Relaxed structures from a DFT study of these cases:
- an O vacancy with added N near the interface of amorphous Al2O3 on amorphous InGa3Zn2O8
- an O vacancy near the interface of amorphous Al2O3 on amorphous InGa3Zn2O8

They can include metastable forms and reference structures, such as a clean host or a free molecule. Learned potentials proposed many of the starting structures, and made any amorphous part.

A periodic cell (Al52Ga30In10NO157Zn20, charge +3), relaxed in r2SCAN:
270
Lattice="11 0 0 0 11 0 0 0 25.3497" pbc="T T T"
Ga 8.417 3.805 0.151
O 7.825 9.37 0.295
O 0.365 9.892 0.307
In 2.567 3.853 0.353
Zn 7.267 0.287 0.57
Zn 3.677 0.644 0.712
O 5.617 7.144 0.741
Ga 9.614 9.122 0.895
Ga 5.683 5.225 0.961
O 8.979 5.39 1.07
Ga 3.517 7.302 1.065
O 5.859 3.207 1.212
In 10.991 6.184 1.166
O 1.579 7.682 1.248
O 3.752 5.344 1.338
O 9.106 2.72 1.504
Zn 0.044 2.886 1.615
O 0.487 1.008 1.749
O 3.086 2.315 1.707
O 3.396 10.084 1.819
Zn 1.542 9.648 1.901
O 9.077 10.491 2.173
O 6.332 0.453 2.277
O 0.781 4.517 2.325
O 9.898 7.779 2.279
Zn 8.339 6.39 2.607
Ga 6.086 2.204 2.695
O 6.009 5.441 2.88
O 4 7.73 2.878
Ga 10.386 0.379 3.082
Zn 8.862 3.568 3.13
O 7.31 7.917 3.138
Zn 4.245 4.632 3.221
In 7.358 9.961 3.366
Ga 2.847 2.002 3.477
Ga 5.691 7.206 3.487
Ga 3.965 9.875 3.544
O 0.469 9.835 3.606
O 4.649 2.723 3.895
Ga 10.675 8.132 3.913
O 7.309 2.642 4.034
O 0.923 6.78 4.022
Ga 1.146 4.885 4.074
O 8.999 5.192 4.068
O 2.993 0.378 4.221
O 9.972 1.794 4.236
Zn 2.747 7.233 4.37
O 5.552 9.715 4.427
O 1.71 2.97 4.538
O 3.102 5.259 4.692
O 8.528 10.655 4.983
O 3.124 8.928 5.149
Zn 1.708 10.306 5.13
Ga 8.261 1.484 5.2
O 5.401 7.195 5.352
Ga 5.488 2.635 5.59
O 9.963 8.055 5.59
Zn 10.774 2.781 5.745
O 0.423 4.688 5.81
In 8.038 4.775 5.809
O 6.053 4.326 6.084
Zn 4.658 5.684 6.126
Ga 4.881 8.875 6.084
O 6.603 1.271 6.162
O 8.839 2.813 6.486
In 2.333 3.873 6.466
Zn 10.673 6.379 6.46
O 0.543 10.409 6.615
In 8.853 9.439 6.651
O 4.002 2.591 6.755
O 4.58 10.522 7.048
O 6.842 9.098 7.219
O 8.981 5.856 7.264
O 0.936 2.508 7.416
O 1.15 7.171 7.422
Ga 6.371 10.921 7.482
O 3.419 5.322 7.607
Zn 1.475 0.656 7.684
Ga 0.694 8.885 7.671
O 4.288 8.064 7.914
O 8.48 0.184 8.034
Ga 4.342 1.913 8.415
In 8.01 2.266 8.441
O 9.981 9.04 8.477
O 6.363 5.153 8.685
Zn 2.603 7.171 8.746
Ga 3.831 9.879 8.671
O 6.055 1.342 8.757
O 2.014 9.402 8.845
O 3.043 0.732 8.862
N 7.321 4.441 8.973
Ga 4.414 4.926 9.062
Zn 9.106 5.271 9.083
In 6.052 7.96 9.099
Ga 0.341 2.748 9.194
O 9.63 3.302 9.432
O 0.148 0.849 9.546
O 4.288 3.254 9.722
O 5.444 9.877 9.709
Ga 9.483 10.918 9.682
O 1.583 3.956 9.841
O 7.778 7.338 9.946
O 4.66 6.415 10.05
Ga 9.479 8.017 9.964
O 10.204 6.368 10.185
Zn 1.766 10.977 10.312
O 8.201 1.117 10.482
Zn 6.268 0.416 10.623
O 2.049 6.977 10.666
Ga 2.9 3.25 10.991
O 9.746 9.557 11.003
In 0.718 5.436 11.233
O 2.934 9.806 11.255
O 2.287 1.623 11.484
In 9.158 2.611 11.707
Zn 7.773 6.337 11.757
Ga 4.33 6.4 11.892
O 10.947 3.607 12.042
Ga 2.13 8.344 11.95
O 5.214 1.122 12.072
O 8.145 4.487 12.07
O 3.468 4.657 12.064
O 6.013 7.014 12.332
Zn 3.652 0.106 12.511
O 10.242 1.032 12.801
Ga 1.026 1.401 12.871
O 8.449 7.89 12.905
Ga 9.811 9.155 12.88
O 3.42 7.529 13.04
O 0.561 8.34 12.994
O 0.674 5.667 13.312
Ga 6.143 1.902 13.43
Ga 6.705 8.295 13.545
O 1.961 10.942 13.512
O 7.997 2.128 13.573
O 5.973 3.724 13.632
Zn 4.094 4.126 13.802
Al 7.812 4.126 13.798
O 6.531 10.096 13.757
Al 0.163 4.07 13.861
O 1.379 2.758 13.986
Al 0.7 7.088 14.304
O 9.513 4.017 14.548
O 9.707 10.043 14.472
Ga 9.41 0.952 14.6
O 7.496 5.649 14.746
Al 3.741 7.538 14.899
O 4.201 5.731 14.996
O 5.503 1.396 15.128
O 5.776 7.639 15.082
O 3.428 9.335 15.127
Al 2.049 10.464 15.188
O 2.086 6.85 15.31
O 10.326 7.3 15.337
Al 6.462 10.873 15.32
O 3.3 3.449 15.514
Al 5.884 5.812 15.612
Al 8.763 6.519 15.736
O 10.559 1.923 15.839
Al 1.506 2.521 15.796
O 0.833 4.305 15.78
Al 2.526 5.158 15.847
O 8.055 0.406 15.905
O 2.333 0.971 16.035
Al 9.978 9.01 15.987
O 8.284 8.251 16.079
O 0.715 9.653 16.053
Al 4.805 2.726 16.192
Al 9.835 3.575 16.36
O 5.853 4.15 16.461
O 5.781 9.823 16.531
Al 6.634 8.238 16.745
Al 4.122 9.382 16.78
O 8.148 2.882 16.944
O 9.039 5.191 16.904
O 4.098 7.653 16.997
O 6.753 6.393 17.157
Al 7.374 4.433 17.357
Al 8.04 1.227 17.486
O 2.645 5.308 17.589
O 4.383 1.971 17.682
O 1.623 2.594 17.749
O 2.953 10.221 17.662
Al 1.205 9.634 17.79
Al 2.759 1.05 17.923
Al 2.941 6.976 18.149
O 10.274 9.135 18.106
O 10.403 3.486 18.176
O 6.617 0.632 18.339
O 1.49 7.97 18.253
Al 1.306 4.344 18.373
O 9.451 0.835 18.481
Al 0.009 1.827 18.544
O 6.944 8.553 18.47
O 0.988 0.237 18.584
O 0.232 5.733 18.612
Al 9.567 5.064 18.95
Al 7.354 6.852 18.93
Al 10.851 7.443 18.971
O 7.607 4.792 19.076
O 9.1 6.872 19.07
Al 5.223 1.572 19.224
Al 6.483 10.08 19.389
Al 9.561 10.269 19.353
O 3.484 0.954 19.687
O 4.83 9.363 19.651
O 3.58 6.803 19.765
O 6.066 2.92 20.135
O 2.041 4.238 20.06
O 6.082 6.46 20.106
O 8.067 10.085 20.235
O 0.584 1.919 20.253
Al 1.102 0.169 20.481
Al 6.261 4.711 20.515
O 5.814 0.467 20.637
Al 5.019 7.844 20.64
O 2.212 9.75 20.601
O 9.89 4.706 20.678
O 0.276 7.51 20.698
Al 3.888 10.482 20.677
Al 3.068 5.506 20.821
O 10.552 10.344 20.782
Al 1.459 3.03 21.235
O 4.497 4.62 21.402
Al 6.684 1.819 21.467
Al 0.159 5.826 21.54
Al 1.84 8.15 21.53
O 6.348 8.6 21.65
O 8.368 2.316 21.946
O 1.918 6.259 21.916
O 3.702 8.187 21.896
Al 7.735 9.561 21.896
O 7.309 4.865 22.024
Al 8.976 4.158 22.111
O 1.129 0.414 22.292
O 2.819 2.444 22.266
O 0.577 4.002 22.366
O 4.037 10.921 22.498
Al 4.262 3.39 22.647
Al 10.756 10.17 22.594
O 9.226 9.048 22.731
O 5.736 2.432 22.848
O 9.931 6.006 22.82
O 7.244 0.077 22.882
Al 2.611 0.818 23.048
O 0.96 8.834 23.058
Al 6.701 5.766 23.425
Al 8.589 1.357 23.455
O 5.125 6.381 23.48
Al 9.369 7.462 23.546
Al 4.312 7.891 23.492
Al 5.507 10.775 23.501
O 10.083 0.465 23.906
O 9.395 3.683 23.888
Al 0.146 3.984 24.025
O 7.697 7.108 24.061
O 5.462 9.133 24.181
O 4.169 3.484 24.424
O 2.253 0.552 24.725
Al 5.82 2.613 24.745
O 3.011 7.957 24.693
O 7.617 1.95 24.838
O 6.748 4.559 24.798
Al 1.195 8.383 24.791
O 5.305 0.819 24.952
O 0.672 2.608 25.043
O 1.042 5.164 24.983
O 10.381 7.725 24.995
Al 6.658 8.168 25.064
Al 0.522 0.741 25.215

A periodic cell (Al52Ga30In10NO157Zn20, charge +4, net moment 1 μB), relaxed in r2SCAN:
270
Lattice="11 0 0 0 11 0 0 0 25.3497" pbc="T T T"
Ga 8.375 3.834 0.18
O 7.878 9.378 0.235
O 0.302 9.892 0.291
In 2.533 3.904 0.431
Zn 7.618 0.367 0.732
Zn 3.605 0.667 0.723
O 5.588 7.159 0.668
Ga 9.601 9.083 0.926
Ga 5.559 5.225 0.996
O 8.949 5.407 1.081
Ga 3.44 7.316 1.074
O 5.795 3.214 1.227
O 3.694 5.442 1.228
In 10.971 6.165 1.216
O 1.52 7.704 1.235
O 9.045 2.734 1.529
O 3.004 2.302 1.696
Zn 10.993 2.865 1.662
O 0.418 0.981 1.762
O 3.325 10.075 1.761
Zn 1.47 9.688 1.915
O 9.011 10.545 2.126
O 6.304 0.382 2.18
O 0.78 4.483 2.333
O 9.859 7.762 2.307
Ga 6.031 2.111 2.642
Zn 8.276 6.37 2.664
O 6.016 5.522 2.841
O 3.95 7.788 2.852
Ga 10.326 0.362 3.126
O 7.262 7.968 3.082
Zn 8.78 3.571 3.186
Ga 5.637 7.287 3.447
In 7.291 9.989 3.416
Ga 2.807 2.01 3.471
Ga 3.865 9.861 3.495
O 0.386 9.811 3.602
Zn 4.711 4.572 3.845
O 4.639 2.554 3.901
Ga 10.683 8.07 3.937
O 7.285 2.488 3.962
O 0.955 6.746 3.962
Ga 1.238 4.852 4.083
O 8.855 5.183 4.144
O 2.865 0.35 4.154
O 9.989 1.824 4.241
Zn 2.786 7.176 4.408
O 5.453 9.762 4.405
O 1.723 2.966 4.583
O 3.114 5.229 4.743
O 8.605 10.651 4.923
O 3.012 8.939 5.117
Zn 1.607 10.327 5.139
Ga 8.291 1.48 5.19
O 5.255 7.249 5.288
Ga 5.493 2.475 5.593
O 5.933 4.303 5.623
O 9.965 7.988 5.609
Zn 10.803 2.813 5.757
O 0.466 4.702 5.83
In 7.925 4.831 5.949
Ga 4.72 8.921 6.042
O 6.67 1.201 6.202
Zn 4.801 5.803 6.381
O 8.825 2.842 6.458
In 2.383 3.896 6.535
Zn 10.706 6.355 6.517
In 8.974 9.49 6.646
O 0.477 10.393 6.645
O 4.072 2.597 6.794
O 4.572 10.541 7.038
O 6.957 9.1 7.191
O 9.036 5.809 7.342
O 0.959 2.471 7.432
O 1.191 7.17 7.453
Ga 6.358 10.839 7.535
Zn 1.533 0.607 7.747
O 3.438 5.282 7.732
Ga 0.747 8.875 7.724
O 6.124 5.875 7.908
O 4.208 8.124 7.872
O 8.648 0.17 8.04
In 8.116 2.171 8.401
Ga 4.453 1.987 8.472
O 10.027 8.993 8.52
Zn 2.702 6.984 8.703
Ga 3.859 9.885 8.696
O 6.151 1.327 8.763
N 7.223 4.221 8.751
O 1.992 9.648 8.806
O 3.16 0.82 8.939
In 6.134 7.851 8.888
Ga 4.84 5.043 8.986
Ga 0.355 2.767 9.197
Zn 8.928 5.249 9.156
O 9.615 3.307 9.455
O 5.577 9.843 9.571
O 0.188 0.898 9.65
O 4.483 3.386 9.709
Ga 9.579 10.863 9.701
O 1.625 3.962 9.807
O 7.817 7.226 9.946
Ga 9.512 7.947 9.968
O 4.693 6.495 10.08
O 10.186 6.269 10.187
Zn 1.862 0.097 10.358
O 8.259 1.034 10.498
Zn 6.341 0.336 10.606
O 1.998 7.056 10.598
Ga 3.032 3.342 10.887
O 9.782 9.492 11.02
In 0.789 5.444 11.168
O 3.003 9.836 11.242
O 2.411 1.751 11.539
In 9.147 2.567 11.669
Zn 7.802 6.311 11.771
O 10.969 3.565 11.948
Ga 4.4 6.415 11.885
Ga 2.172 8.367 11.907
O 5.299 1.081 12.048
O 8.199 4.461 12.102
O 3.47 4.711 12.063
O 6.07 6.94 12.43
Zn 3.687 0.159 12.497
O 10.292 1.094 12.841
Ga 1.074 1.535 12.849
Ga 9.853 9.122 12.874
O 3.439 7.527 13.015
O 8.505 7.843 12.952
O 0.629 8.362 13.017
O 0.634 5.661 13.278
Ga 6.171 1.894 13.411
O 1.976 0.039 13.478
O 8.022 2.136 13.601
O 5.979 3.71 13.64
Ga 6.756 8.272 13.56
Al 0.059 4.066 13.674
Zn 4.098 4.138 13.777
Al 7.821 4.102 13.813
O 6.581 10.069 13.764
O 1.288 2.864 14.07
Al 0.726 7.072 14.279
O 9.728 10.04 14.454
Ga 9.447 0.955 14.599
O 9.552 4.047 14.584
O 7.513 5.614 14.783
Al 3.743 7.519 14.855
O 4.218 5.723 15.005
O 5.524 1.382 15.111
O 5.79 7.635 15.095
O 3.392 9.329 15.08
Al 2.017 10.474 15.123
O 2.097 6.8 15.299
O 10.362 7.29 15.335
Al 6.498 10.871 15.306
O 3.304 3.435 15.502
Al 5.894 5.804 15.615
Al 8.803 6.497 15.712
Al 1.471 2.504 15.847
O 8.087 0.396 15.909
O 10.562 1.91 15.896
Al 2.57 5.13 15.88
Al 9.982 9.002 15.948
O 2.323 0.944 16.035
O 0.721 9.65 16.05
O 0.873 4.281 16.143
O 8.301 8.221 16.077
Al 4.82 2.716 16.16
Al 9.883 3.589 16.389
O 5.858 4.141 16.467
O 5.788 9.833 16.521
Al 6.634 8.23 16.723
Al 4.117 9.405 16.697
O 9.058 5.209 16.943
O 8.17 2.895 16.951
O 4.103 7.687 16.983
O 6.733 6.39 17.184
Al 7.378 4.438 17.352
Al 8.072 1.236 17.472
O 2.707 5.317 17.626
O 4.393 1.958 17.652
O 2.998 10.199 17.692
O 1.623 2.51 17.803
Al 1.232 9.63 17.771
Al 2.779 1.033 17.917
Al 2.955 6.995 18.111
O 10.264 9.099 18.105
O 10.392 3.465 18.228
Al 1.248 4.327 18.205
O 6.638 0.647 18.331
O 1.488 7.963 18.264
O 9.447 0.803 18.508
O 6.953 8.566 18.452
O 0.982 0.184 18.616
Al 0.013 1.798 18.566
O 0.216 5.731 18.654
Al 7.342 6.851 18.924
Al 10.826 7.436 18.883
Al 9.547 5.036 18.973
O 7.589 4.803 19.083
O 9.095 6.872 19.14
Al 5.229 1.595 19.195
Al 6.51 10.106 19.327
Al 9.557 10.232 19.355
O 3.511 0.955 19.671
O 3.583 6.807 19.739
O 4.922 9.322 19.808
O 1.961 4.198 19.992
O 6.045 2.929 20.133
O 6.089 6.48 20.142
O 0.537 1.866 20.29
O 8.045 10.043 20.261
Al 1.09 0.131 20.491
Al 6.235 4.712 20.515
O 5.802 0.471 20.618
O 2.268 9.761 20.618
O 9.836 4.641 20.705
Al 3.013 5.442 20.669
O 0.265 7.504 20.7
Al 4.912 7.736 20.668
Al 3.945 10.55 20.715
O 10.562 10.237 20.786
Al 1.433 3.013 21.21
O 4.418 4.616 21.361
Al 6.631 1.827 21.483
Al 0.073 5.698 21.569
Al 1.873 8.252 21.592
O 1.804 6.324 21.695
O 6.303 8.63 21.692
O 8.321 2.304 21.935
O 3.672 8.145 21.945
O 7.255 4.851 22.033
Al 7.751 9.644 21.953
Al 8.879 4.101 22.114
O 2.789 2.425 22.242
O 1.114 0.374 22.293
O 0.623 4.042 22.38
O 4.031 10.928 22.519
Al 10.734 10.184 22.633
Al 4.207 3.405 22.653
O 9.207 9.05 22.744
O 5.696 2.465 22.847
O 9.885 6.026 22.807
O 7.199 0.113 22.884
Al 2.584 0.819 23.067
O 0.927 8.819 23.063
O 5.137 6.426 23.317
Al 8.558 1.403 23.478
Al 6.685 5.752 23.457
Al 9.345 7.463 23.578
Al 4.298 7.905 23.552
Al 5.474 10.837 23.583
O 10.038 0.48 23.887
O 9.354 3.664 23.869
Al 0.118 3.959 24.045
O 7.661 7.127 24.03
O 5.5 9.142 24.129
O 4.107 3.536 24.415
O 2.185 0.534 24.721
O 2.971 7.982 24.686
Al 5.748 2.631 24.777
O 6.698 4.566 24.818
Al 1.15 8.383 24.824
O 5.168 0.9 24.938
O 7.576 1.948 24.861
O 0.985 5.166 24.981
O 10.363 7.701 25.005
O 0.604 2.594 25.062
Al 6.676 8.197 25.094
Al 0.479 0.747 25.244

A periodic cell (Al52Ga30In10NO157Zn20, charge +3), relaxed in r2SCAN:
270
Lattice="11 0 0 0 11 0 0 0 25.3497" pbc="T T T"
Ga 8.411 3.799 0.155
O 7.821 9.372 0.294
O 0.364 9.889 0.305
In 2.557 3.84 0.361
Zn 7.261 0.287 0.567
Zn 3.673 0.65 0.715
O 5.611 7.141 0.747
Ga 9.61 9.114 0.896
Ga 5.677 5.221 0.958
O 8.978 5.374 1.098
Ga 3.51 7.297 1.059
O 5.855 3.205 1.212
In 10.994 6.176 1.178
O 1.576 7.679 1.246
O 3.745 5.34 1.336
O 9.085 2.713 1.521
Zn 0.026 2.874 1.63
O 0.485 1 1.744
O 3.085 2.316 1.732
O 3.395 10.093 1.827
Zn 1.543 9.64 1.901
O 9.079 10.474 2.179
O 6.344 0.456 2.285
O 0.773 4.501 2.342
O 9.899 7.77 2.282
Zn 8.343 6.396 2.623
Ga 6.088 2.205 2.697
O 6 5.429 2.882
O 3.996 7.732 2.871
Ga 10.397 0.356 3.078
Zn 8.836 3.6 3.123
O 7.298 7.921 3.111
Zn 4.231 4.617 3.206
In 7.359 9.956 3.375
Ga 2.851 1.995 3.504
Ga 5.687 7.199 3.464
O 0.474 9.816 3.615
Ga 3.961 9.874 3.551
O 4.658 2.72 3.904
Ga 10.679 8.11 3.918
O 0.932 6.764 3.999
O 7.298 2.648 4.057
Ga 1.163 4.874 4.091
O 8.967 5.195 4.102
O 2.975 0.364 4.237
O 9.984 1.769 4.225
Zn 2.747 7.223 4.355
O 5.549 9.719 4.438
O 1.714 2.968 4.565
O 3.115 5.252 4.696
O 8.533 10.636 4.995
Ga 8.283 1.471 5.181
O 3.127 8.908 5.151
Zn 1.704 10.279 5.157
O 5.426 7.185 5.335
Ga 5.502 2.618 5.598
O 9.943 7.995 5.579
Zn 10.809 2.775 5.709
O 0.439 4.689 5.831
In 8.029 4.753 5.849
Zn 4.67 5.678 6.093
Ga 4.873 8.851 6.082
O 6.64 1.269 6.192
O 6.058 4.286 6.233
O 8.877 2.799 6.455
In 2.346 3.872 6.523
Zn 10.649 6.356 6.493
O 0.54 10.303 6.647
O 3.975 2.513 6.692
In 8.907 9.426 6.662
O 4.588 10.487 7.062
O 8.939 5.822 7.322
O 6.887 9.073 7.25
O 0.906 2.503 7.431
O 1.195 7.079 7.437
Ga 6.378 10.88 7.478
O 3.558 5.25 7.64
Zn 1.363 0.634 7.7
Ga 0.738 8.79 7.741
O 4.304 8.042 7.899
O 8.516 0.166 8.048
Ga 4.287 1.803 8.346
In 8.011 2.242 8.355
O 9.997 8.951 8.461
O 6.021 1.286 8.74
Zn 2.735 6.961 8.671
Ga 3.808 9.812 8.683
O 2.985 0.645 8.813
Ga 4.835 4.753 8.913
O 2.001 9.326 8.936
Zn 9.204 5.316 9.105
In 6.091 7.944 9.11
Ga 0.266 2.788 9.193
N 6.67 3.9 9.215
O 9.536 3.383 9.416
O 0.101 0.886 9.555
O 4.13 3.184 9.571
O 5.437 9.833 9.729
Ga 9.445 10.952 9.727
O 1.498 4 9.808
O 7.842 7.13 9.847
O 4.912 6.263 9.915
Ga 9.481 7.994 9.966
O 10.359 6.424 10.18
Zn 1.757 10.993 10.306
O 6.703 3.738 10.417
O 8.172 1.151 10.474
Zn 6.228 0.429 10.613
O 2.349 6.921 10.713
Ga 2.869 3.272 10.895
O 9.675 9.554 10.986
In 0.808 5.452 11.258
O 2.947 9.852 11.275
O 2.244 1.656 11.444
In 9.105 2.664 11.696
Ga 4.197 6.449 11.69
Zn 7.649 6.372 11.773
O 5.187 1.182 12.049
O 10.928 3.615 12.032
O 3.436 4.656 11.997
Ga 2.162 8.389 11.967
O 8.242 4.612 12.134
O 5.899 7.15 12.193
Zn 3.622 0.184 12.517
O 10.2 1.06 12.781
Ga 0.985 1.45 12.833
O 8.365 7.94 12.868
O 0.537 8.328 12.93
Ga 9.767 9.154 12.87
O 3.402 7.526 13.047
O 0.701 5.669 13.317
Ga 6.118 1.968 13.403
Ga 6.604 8.357 13.476
O 1.921 10.986 13.494
O 7.973 2.188 13.553
O 5.971 3.793 13.599
Zn 4.087 4.208 13.749
O 6.485 10.156 13.721
Al 7.814 4.171 13.816
Al 0.143 4.082 13.851
O 1.353 2.774 13.982
Al 0.699 7.107 14.283
O 9.702 10.061 14.452
Ga 9.405 0.978 14.584
O 9.508 4.043 14.562
O 7.485 5.69 14.748
Al 3.724 7.558 14.877
O 4.186 5.758 15.003
O 5.761 7.672 15.046
O 5.488 1.449 15.101
O 3.402 9.363 15.105
Al 2.027 10.498 15.168
O 2.067 6.877 15.314
O 10.308 7.329 15.292
Al 6.439 10.922 15.289
O 3.288 3.481 15.482
Al 5.871 5.847 15.605
Al 8.751 6.552 15.733
O 10.547 1.938 15.835
Al 1.501 2.544 15.785
O 0.82 4.322 15.789
Al 2.515 5.181 15.84
O 8.039 0.442 15.874
O 2.33 0.994 16.025
Al 9.972 9.034 15.97
O 0.703 9.68 16.043
O 8.286 8.283 16.085
Al 4.787 2.767 16.173
Al 9.838 3.601 16.362
O 5.848 4.181 16.447
O 5.767 9.859 16.497
Al 6.626 8.278 16.723
Al 4.108 9.412 16.751
O 8.145 2.909 16.94
O 9.032 5.222 16.901
O 4.096 7.685 16.984
O 6.741 6.432 17.144
Al 7.367 4.458 17.347
Al 8.037 1.25 17.467
O 2.64 5.331 17.584
O 4.379 2.003 17.666
O 1.617 2.612 17.744
O 2.951 10.245 17.655
Al 1.201 9.657 17.781
Al 2.758 1.075 17.913
Al 2.941 7.002 18.138
O 10.274 9.155 18.104
O 10.398 3.507 18.175
O 1.488 7.993 18.245
O 6.613 0.656 18.324
Al 1.296 4.366 18.362
O 9.443 0.85 18.47
Al 0.005 1.845 18.538
O 6.931 8.589 18.451
O 0.984 0.256 18.582
O 0.222 5.758 18.603
Al 9.556 5.092 18.943
Al 7.344 6.888 18.914
Al 10.847 7.468 18.964
O 7.597 4.822 19.064
O 9.09 6.901 19.067
Al 5.223 1.602 19.208
Al 9.552 10.286 19.348
Al 6.478 10.111 19.378
O 3.489 0.981 19.674
O 4.832 9.387 19.662
O 3.574 6.825 19.758
O 6.063 2.951 20.124
O 2.028 4.258 20.054
O 6.08 6.49 20.099
O 0.577 1.934 20.25
O 8.058 10.093 20.232
Al 1.091 0.184 20.479
Al 6.26 4.741 20.506
O 5.818 0.5 20.627
Al 5.013 7.866 20.643
O 2.211 9.772 20.601
O 9.884 4.725 20.669
O 0.273 7.53 20.691
Al 3.885 10.513 20.669
Al 3.061 5.524 20.811
O 10.542 10.36 20.78
Al 1.45 3.049 21.23
O 4.49 4.641 21.399
Al 6.678 1.855 21.457
Al 0.151 5.845 21.529
Al 1.838 8.165 21.526
O 6.336 8.611 21.672
O 1.908 6.27 21.911
O 3.694 8.191 21.899
Al 7.729 9.568 21.895
O 8.363 2.331 21.95
O 7.306 4.881 22.02
Al 8.981 4.183 22.114
O 1.123 0.425 22.292
O 2.812 2.461 22.262
O 0.559 4.009 22.366
O 4.037 10.939 22.492
Al 4.254 3.411 22.646
Al 10.75 10.178 22.591
O 9.221 9.054 22.728
O 5.731 2.454 22.845
O 9.919 6.019 22.807
O 7.241 0.077 22.889
Al 2.608 0.833 23.044
O 0.954 8.841 23.056
Al 8.577 1.353 23.449
Al 6.697 5.771 23.428
O 5.12 6.384 23.49
Al 9.36 7.47 23.545
Al 4.307 7.894 23.491
Al 5.503 10.774 23.498
O 10.076 0.469 23.905
O 9.389 3.707 23.897
Al 0.142 3.985 24.03
O 7.692 7.11 24.069
O 5.449 9.137 24.192
O 4.16 3.486 24.427
O 2.252 0.565 24.724
Al 5.815 2.616 24.741
O 3.003 7.956 24.69
O 7.614 1.954 24.836
O 6.744 4.561 24.8
Al 1.188 8.381 24.787
O 5.302 0.823 24.95
O 1.04 5.162 24.99
O 10.376 7.72 24.996
O 0.661 2.609 25.052
Al 6.65 8.17 25.069
Al 0.519 0.74 25.213
